Relaxed surfaces of Co2Si3 (P-3m1)

Miller indices refer to the conventional cell with roughly a = 3.8 Å, c = 4.6 Å. A slab's termination, or an adsorbate's site, needn't be the most stable one. Unless it was free, the lattice is the bulk crystal's, which may come from another functional.

A (01-11) slab (6 Co and 9 Si atoms), relaxed in RPBE:
15
Lattice="3.8692 0 0 -1.9346 5.7657 0 0 0 21.1722" pbc="T T F"
Si 1.935 3.282 7.205
Co 0 4.552 7.501
Si 0 0.058 7.749
Co 1.935 1.262 8.331
Si 0 2.637 8.699
Si 0 5.076 9.755
Co 0 0.713 10.114
Si 1.935 1.947 10.586
Co 0 3.182 11.059
Si 1.935 4.585 11.417
Si 0 1.258 12.473
Co 1.935 2.633 12.841
Si 0 3.837 13.423
Co 1.935 5.108 13.671
Si 1.935 0.613 13.967

A (01-11) slab with H added as an adsorbate (12 Co, 1 H and 18 Si atoms), relaxed in RPBE with the first 16 atoms held:
31
Lattice="1.9346 5.7657 0 -7.7385 0 0 0 0 21.1722" pbc="T T F"
Si -5.804 3.282 5.955
Si -1.935 3.282 5.955
Co -3.869 4.552 6.251
Co 0 4.552 6.251
Si -3.869 0.058 6.499
Si 0 0.058 6.499
Co -5.804 1.262 7.081
Co -1.935 1.262 7.081
Si -3.869 2.637 7.449
Si 0 2.637 7.449
Si -3.869 5.076 8.505
Si 0 5.076 8.505
Co -3.869 0.713 8.864
Co 0 0.713 8.864
Si -5.804 1.947 9.336
Si -1.935 1.947 9.336
Co -3.861 3.191 9.806
Co -0.009 3.178 9.789
Si -5.807 4.577 10.138
Si -1.933 4.572 10.136
Si -3.897 1.258 11.252
Si 0.026 1.259 11.254
Co -5.802 2.624 11.53
Co -1.938 2.604 11.577
Si -3.873 3.833 12.199
Si 0.003 3.793 12.189
Co -5.823 5.064 12.36
Co -1.917 5.058 12.355
Si -1.936 0.563 12.66
Si -5.804 0.606 12.808
H -5.799 0.944 14.277

A (01-11) slab with H added as an adsorbate (12 Co, 1 H and 18 Si atoms), relaxed in RPBE with the first 16 atoms held:
31
Lattice="1.9346 5.7657 0 -7.7385 0 0 0 0 21.1722" pbc="T T F"
Si -5.804 3.282 5.955
Si -1.935 3.282 5.955
Co -3.869 4.552 6.251
Co 0 4.552 6.251
Si -3.869 0.058 6.499
Si 0 0.058 6.499
Co -5.804 1.262 7.081
Co -1.935 1.262 7.081
Si -3.869 2.637 7.449
Si 0 2.637 7.449
Si -3.869 5.076 8.505
Si 0 5.076 8.505
Co -3.869 0.713 8.864
Co 0 0.713 8.864
Si -5.804 1.947 9.336
Si -1.935 1.947 9.336
Co -3.868 3.185 9.805
Co -0.005 3.183 9.814
Si -5.798 4.592 10.198
Si -1.937 4.574 10.152
Si -3.89 1.264 11.198
Si -0.012 1.257 11.213
Co -5.816 2.637 11.589
Co -1.951 2.608 11.596
Si -3.876 3.849 12.175
Si -0.004 3.838 12.164
Co -1.925 5.112 12.392
Co -5.779 5.152 12.5
Si -5.775 0.613 12.692
Si -1.952 0.602 12.734
H -0.774 0.144 13.808

A (01-11) slab with CO added as an adsorbate (1 C, 12 Co, 1 O and 18 Si atoms), relaxed in RPBE with the first 16 atoms held:
32
Lattice="1.9346 5.7657 0 -7.7385 0 0 0 0 21.1722" pbc="T T F"
Si -5.804 3.282 5.955
Si -1.935 3.282 5.955
Co -3.869 4.552 6.251
Co 0 4.552 6.251
Si -3.869 0.058 6.499
Si 0 0.058 6.499
Co -5.804 1.262 7.081
Co -1.935 1.262 7.081
Si -3.869 2.637 7.449
Si 0 2.637 7.449
Si -3.869 5.076 8.505
Si 0 5.076 8.505
Co -3.869 0.713 8.864
Co 0 0.713 8.864
Si -5.804 1.947 9.336
Si -1.935 1.947 9.336
Co -3.872 3.187 9.812
Co 0.002 3.192 9.81
Si -5.804 4.574 10.152
Si -1.937 4.598 10.222
Si -0.001 1.249 11.179
Si -3.867 1.235 11.256
Co -5.798 2.594 11.596
Co -1.938 2.625 11.58
Si -3.879 3.847 12.156
Si 0.009 3.84 12.154
Co -5.807 5.106 12.389
Si -5.863 0.612 12.727
Si -1.877 0.628 12.729
Co -1.935 5.111 12.662
C -1.924 4.94 14.445
O -1.917 4.83 15.599
